Relaxed crystal structures

Cs2HgF (C2/m), relaxed in r2SCAN+rVV10:
{"group": "C2/m", "cell": {"a": 21.921, "b": 5.869, "c": 4.867, "beta": 100.37}, "sites": [["Cs", "4i", 0.09, 0, 0.3299], ["Cs", "4i", 0.2879, 0, 0.8067], ["Hg", "4i", 0.4626, 0, 0.2219], ["F", "4i", 0.216, 0, 0.2488]]}

Mg2HgF6 (P-31m), relaxed in r2SCAN+rVV10:
{"group": "P-31m", "cell": {"a": 5.212, "c": 4.772}, "sites": [["Mg", "2c", "1/3", "2/3", 0], ["Hg", "1b", 0, 0, 0.5], ["F", "6k", 0.3629, 0, 0.2208]]}

Mg2HgF6 (P42/mnm), relaxed in r2SCAN+rVV10:
{"group": "P4_2/mnm", "cell": {"a": 4.825, "c": 9.627}, "sites": [["Hg", "2a", 0, 0, 0], ["Mg", "4e", 0, 0, 0.3315], ["F", "4f", 0.3262, 0.3262, 0], ["F", "8j", 0.2891, 0.2891, 0.3117]]}
